Relaxed crystal structures

SnV2O6 (C2/m), relaxed in r2SCAN:
{"group": "C2/m", "cell": {"a": 10.139, "b": 3.656, "c": 7.152, "beta": 103.05}, "sites": [["Sn", "2a", 0, 0, 0], ["V", "4i", 0.7615, 0, 0.3318], ["O", "4i", 0.9079, 0, 0.2735], ["O", "4i", 0.636, 0, 0.1253], ["O", "4i", 0.2365, 0, 0.393]]}

PbV2O6 (C2/c), relaxed in r2SCAN:
{"group": "C2/c", "cell": {"a": 16.04, "b": 3.674, "c": 10.338, "beta": 117.28}, "sites": [["Pb", "4e", 0, 0.1887, 0.25], ["V", "8f", 0.1683, 0.339, 0.65], ["O", "8f", 0.0673, 0.3351, 0.6624], ["O", "8f", 0.1433, 0.3392, 0.4788], ["O", "8f", 0.1991, 0.1618, 0.2026]]}

PbV2O6 (C2/m), relaxed in r2SCAN:
{"group": "C2/m", "cell": {"a": 15.87, "b": 3.66, "c": 9.468, "beta": 109.33}, "sites": [["Pb", "4i", 0.1259, 0, 0.2232], ["V", "4i", 0.1643, 0, 0.635], ["V", "4i", 0.4021, 0, 0.16], ["O", "4i", 0.1007, 0, 0.4603], ["O", "4i", 0.1057, 0, 0.7887], ["O", "4i", 0.2717, 0, 0.6437], ["O", "4i", 0.337, 0, 0.3062], ["O", "4i", 0.3457, 0, 0.9817], ["O", "4i", 0.4888, 0, 0.8196]]}

PbV2O6 (C2/m), relaxed in PBEsol:
{"group": "C2/m", "cell": {"a": 16.201, "b": 3.63, "c": 9.478, "beta": 108.34}, "sites": [["Pb", "4i", 0.1268, 0, 0.2235], ["V", "4i", 0.1653, 0, 0.6389], ["V", "4i", 0.4078, 0, 0.1639], ["O", "4i", 0.107, 0, 0.464], ["O", "4i", 0.102, 0, 0.786], ["O", "4i", 0.2713, 0, 0.6522], ["O", "4i", 0.3384, 0, 0.303], ["O", "4i", 0.3568, 0, 0.9851], ["O", "4i", 0.4847, 0, 0.8103]]}

WB2O6 (P2/c), relaxed in r2SCAN:
{"group": "P2/n", "cell": {"a": 8.397, "b": 3.997, "c": 6.71, "beta": 109.69}, "sites": [["W", "2e", 0.25, 0.2577, 0.25], ["B", "4g", 0.8839, 0.0525, 0.1983], ["O", "2e", 0.25, 0.6926, 0.25], ["O", "2f", 0.75, 0.1617, 0.25], ["O", "4g", 0.0394, 0.1862, 0.2944], ["O", "4g", 0.8592, 0.8168, 0.041]]}

MoB2O6 (P2/c), relaxed in r2SCAN:
{"group": "P2/n", "cell": {"a": 8.351, "b": 4.16, "c": 6.416, "beta": 110.05}, "sites": [["Mo", "2e", 0.25, 0.2742, 0.25], ["B", "4g", 0.8874, 0.056, 0.2052], ["O", "2e", 0.25, 0.6827, 0.25], ["O", "2f", 0.75, 0.1684, 0.25], ["O", "4g", 0.0428, 0.1902, 0.305], ["O", "4g", 0.8655, 0.8144, 0.0504]]}

MoB2O6 (P2/m), relaxed in r2SCAN:
{"group": "P2/m", "cell": {"a": 8.168, "b": 8.309, "c": 7.602, "beta": 90.56}, "sites": [["Mo", "2m", 0.2985, 0, 0.2649], ["Mo", "2m", 0.7832, 0, 0.2341], ["B", "4o", 0.1686, 0.3518, 0.2352], ["B", "4o", 0.8519, 0.3521, 0.3043], ["O", "2m", 0.9904, 0, 0.2153], ["O", "2m", 0.5062, 0, 0.2904], ["O", "2m", 0.2258, 0, 0.4791], ["O", "2m", 0.7202, 0, 0.0135], ["O", "4o", 0.2689, 0.2226, 0.219], ["O", "4o", 0.7516, 0.2225, 0.2857], ["O", "4o", 1.0167, 0.3281, 0.3014], ["O", "2n", 0.2267, 0.5, 0.1867], ["O", "2n", 0.7809, 0.5, 0.3249]]}

MoB2O6 (P-1), relaxed in r2SCAN:
{"group": "P-1", "cell": {"a": 7.689, "b": 7.856, "c": 8.33, "alpha": 91.03, "beta": 93.23, "gamma": 90.45}, "sites": [["Mo", "2i", 0.2208, 0.2253, 0.4982], ["Mo", "2i", 0.2778, 0.719, 0.5003], ["B", "2i", 0.2128, 0.8476, 0.8552], ["B", "2i", 0.2532, 0.1694, 0.8556], ["B", "2i", 0.2544, 0.8354, 0.1478], ["B", "2i", 0.3035, 0.1585, 0.1477], ["O", "2i", 0.0027, 0.2815, 0.4926], ["O", "2i", 0.1669, 0.0151, 0.8429], ["O", "2i", 0.2104, 0.0071, 0.4971], ["O", "2i", 0.2108, 0.7664, 0.9991], ["O", "2i", 0.217, 0.744, 0.2786], ["O", "2i", 0.2577, 0.7569, 0.7239], ["O", "2i", 0.2629, 0.2549, 0.2771], ["O", "2i", 0.2774, 0.2612, 0.7221], ["O", "2i", 0.2895, 0.5003, 0.5011], ["O", "2i", 0.3086, 0.2361, 0.0022], ["O", "2i", 0.3405, 0.989, 0.1659], ["O", "2i", 0.4927, 0.7832, 0.4951]]}

CrB2O6 (P-1), relaxed in r2SCAN:
{"group": "P-1", "cell": {"a": 5.225, "b": 6.587, "c": 8.388, "alpha": 109.69, "beta": 108.83, "gamma": 70.91}, "sites": [["Cr", "2i", 0.1553, 0.2593, 0.704], ["B", "2i", 0.1453, 0.7264, 0.8736], ["B", "2i", 0.331, 0.9984, 0.1457], ["O", "2i", 0.0006, 0.2399, 0.5081], ["O", "2i", 0.0451, 0.7515, 0.1955], ["O", "2i", 0.1339, 0.1922, 0.1745], ["O", "2i", 0.2546, 0.5076, 0.7972], ["O", "2i", 0.333, 0.8431, 0.9882], ["O", "2i", 0.4503, 0.0368, 0.7139]]}

MoB2O6 (P-1), relaxed in r2SCAN:
{"group": "P-1", "cell": {"a": 5.384, "b": 6.841, "c": 8.465, "alpha": 112.82, "beta": 109.43, "gamma": 70.67}, "sites": [["Mo", "2i", 0.1574, 0.2404, 0.6995], ["B", "2i", 0.1468, 0.7262, 0.8753], ["B", "2i", 0.3178, 1.0093, 0.1485], ["O", "2i", -0.0118, 0.2097, 0.4868], ["O", "2i", 0.0535, 0.7635, 0.1916], ["O", "2i", 0.1241, 0.1973, 0.1737], ["O", "2i", 0.2507, 0.5081, 0.8004], ["O", "2i", 0.3293, 0.8467, 0.9898], ["O", "2i", 0.4706, 0.014, 0.7095]]}
